Relaxed surfaces of Mg2Ir5AlB2 (P4/mbm)

Miller indices refer to the conventional cell with roughly a = 9.5 Å, c = 2.9 Å. A slab's termination, or an adsorbate's site, needn't be the most stable one. Unless it was free, the lattice is the bulk crystal's, which may come from another functional.

A (001) slab (6 Al, 12 B, 30 Ir and 12 Mg atoms), relaxed in r2SCAN:
60
Lattice="9.3872 0 0 0 9.3872 0 0 0 23.0784" pbc="T T F"
Mg 3.094 1.664 7.29
Mg 1.677 6.292 7.268
B 1.214 3.586 7.405
B 3.629 8.151 7.417
Al 9.247 9.359 7.358
Ir 0.738 1.971 8.533
Ir 1.985 8.693 8.512
Ir 2.78 4.071 8.623
Ir 0.023 4.704 8.605
Ir 4.717 9.383 8.583
Ir 7.275 0.608 8.727
Ir 4.003 6.607 8.664
Ir 8.802 7.301 8.681
Ir 5.277 2.717 8.779
Ir 6.686 5.236 8.827
Mg 7.787 2.976 9.914
Mg 6.344 7.68 9.925
B 1.179 3.591 10
B 3.585 8.214 9.991
B 5.808 1.292 10.111
Mg 3.041 1.643 10.125
B 8.125 5.844 10.089
Mg 1.655 6.343 10.136
Al 9.31 9.341 10.068
Al 4.722 4.668 10.204
Ir 0.645 2.017 11.407
Ir 2.021 8.731 11.419
Ir 4.687 -0.001 11.532
Ir 7.338 0.664 11.55
Ir 2.644 4.029 11.529
Ir 9.381 4.694 11.546
Ir 4.026 6.731 11.538
Ir 8.72 7.35 11.54
Ir 5.339 2.677 11.671
Ir 6.714 5.35 11.66
Al 0.029 0.025 12.874
Mg 6.349 7.738 12.942
Mg 7.734 3.051 12.953
B 1.114 3.401 12.967
Al 4.616 4.739 13.01
B 3.432 8.236 12.989
B 5.872 1.103 13.078
B 8.278 5.866 13.088
Mg 3.094 1.717 13.164
Mg 1.651 6.401 13.154
Ir 0.583 1.977 14.299
Ir 1.992 8.845 14.252
Ir 2.581 4.086 14.351
Ir 4.108 6.78 14.398
Ir 8.697 7.474 14.414
Ir 7.474 0.623 14.455
Ir 5.432 2.723 14.546
Ir 0.023 4.698 14.496
Ir 4.717 9.377 14.473
Ir 6.679 5.388 14.567
B 5.907 1.107 15.673
Al 4.553 4.722 15.72
B 8.322 5.93 15.661
Mg 7.788 3.03 15.788
Mg 6.37 7.789 15.81

A (001) slab with CO added as an adsorbate (6 Al, 12 B, 1 C, 30 Ir, 12 Mg and 1 O atoms), relaxed in r2SCAN with the first 35 atoms held:
62
Lattice="9.3872 0 0 0 9.3872 0 0 0 23.0784" pbc="T T F"
Mg 3.094 1.664 6.04
Mg 1.677 6.292 6.018
Al 9.247 9.359 6.108
B 1.214 3.586 6.155
B 3.629 8.151 6.167
Ir 0.738 1.971 7.283
Ir 1.985 8.693 7.262
Ir 4.717 9.383 7.333
Ir 2.78 4.071 7.373
Ir 0.023 4.704 7.355
Ir 4.003 6.607 7.414
Ir 8.802 7.301 7.431
Ir 7.275 0.608 7.477
Ir 5.277 2.717 7.529
Ir 6.686 5.236 7.577
Mg 7.787 2.976 8.664
Mg 6.344 7.68 8.675
B 3.585 8.214 8.741
B 1.179 3.591 8.75
B 8.125 5.844 8.839
Al 9.31 9.341 8.818
B 5.808 1.292 8.861
Mg 3.041 1.643 8.875
Mg 1.655 6.343 8.886
Al 4.722 4.668 8.954
Ir 0.645 2.017 10.157
Ir 2.021 8.731 10.169
Ir 4.687 -0.001 10.282
Ir 7.338 0.664 10.3
Ir 2.644 4.029 10.279
Ir 9.381 4.694 10.296
Ir 4.026 6.731 10.288
Ir 8.72 7.35 10.29
Ir 5.339 2.677 10.421
Ir 6.714 5.35 10.41
Al 0.018 0.035 11.629
Mg 7.732 3.055 11.711
B 1.097 3.409 11.718
Mg 6.351 7.739 11.689
B 3.439 8.235 11.723
B 5.874 1.111 11.827
Al 4.614 4.737 11.762
B 8.269 5.867 11.839
Mg 3.081 1.711 11.916
Mg 1.648 6.386 11.893
Ir 0.568 2.002 13.06
Ir 2.574 4.081 13.1
Ir 4.11 6.782 13.136
Ir 1.949 8.815 13.084
Ir 7.457 0.636 13.202
Ir 8.668 7.468 13.166
Ir 4.728 9.38 13.205
Ir 5.419 2.73 13.303
Ir 0.014 4.704 13.255
Ir 6.664 5.397 13.315
B 5.896 1.119 14.429
B 8.304 5.928 14.421
Mg 7.77 3.049 14.549
Al 4.541 4.731 14.475
Mg 6.359 7.794 14.568
C 1.95 8.772 14.936
O 1.966 8.724 16.086

A (001) slab with CO added as an adsorbate (6 Al, 12 B, 1 C, 30 Ir, 12 Mg and 1 O atoms), relaxed in r2SCAN with the first 35 atoms held:
62
Lattice="9.3872 0 0 0 9.3872 0 0 0 23.0784" pbc="T T F"
Mg 3.094 1.664 6.04
Mg 1.677 6.292 6.018
Al 9.247 9.359 6.108
B 1.214 3.586 6.155
B 3.629 8.151 6.167
Ir 0.738 1.971 7.283
Ir 1.985 8.693 7.262
Ir 4.717 9.383 7.333
Ir 2.78 4.071 7.373
Ir 0.023 4.704 7.355
Ir 4.003 6.607 7.414
Ir 8.802 7.301 7.431
Ir 7.275 0.608 7.477
Ir 5.277 2.717 7.529
Ir 6.686 5.236 7.577
Mg 7.787 2.976 8.664
Mg 6.344 7.68 8.675
B 3.585 8.214 8.741
B 1.179 3.591 8.75
B 8.125 5.844 8.839
Al 9.31 9.341 8.818
B 5.808 1.292 8.861
Mg 3.041 1.643 8.875
Mg 1.655 6.343 8.886
Al 4.722 4.668 8.954
Ir 0.645 2.017 10.157
Ir 2.021 8.731 10.169
Ir 4.687 -0.001 10.282
Ir 7.338 0.664 10.3
Ir 2.644 4.029 10.279
Ir 9.381 4.694 10.296
Ir 4.026 6.731 10.288
Ir 8.72 7.35 10.29
Ir 5.339 2.677 10.421
Ir 6.714 5.35 10.41
Al 0.056 0.044 11.656
Mg 7.72 3.064 11.699
B 1.123 3.419 11.714
Mg 6.34 7.737 11.695
B 3.449 8.225 11.729
B 5.87 1.101 11.826
Al 4.606 4.73 11.768
B 8.264 5.884 11.837
Mg 3.061 1.661 11.867
Mg 1.656 6.346 11.905
Ir 2.008 8.763 13.008
Ir 7.49 0.655 13.192
Ir 0.587 2.044 13.177
Ir 2.586 3.953 13.219
Ir 9.347 4.719 13.231
Ir 4.088 6.767 13.161
Ir 8.685 7.495 13.161
Ir 4.726 9.365 13.218
Ir 5.44 2.719 13.283
Ir 6.653 5.401 13.325
B 5.909 1.106 14.418
B 8.299 5.968 14.415
Al 4.558 4.719 14.488
C 1.87 2.749 14.643
Mg 7.743 3.045 14.566
Mg 6.366 7.806 14.574
O 2.019 2.403 15.761
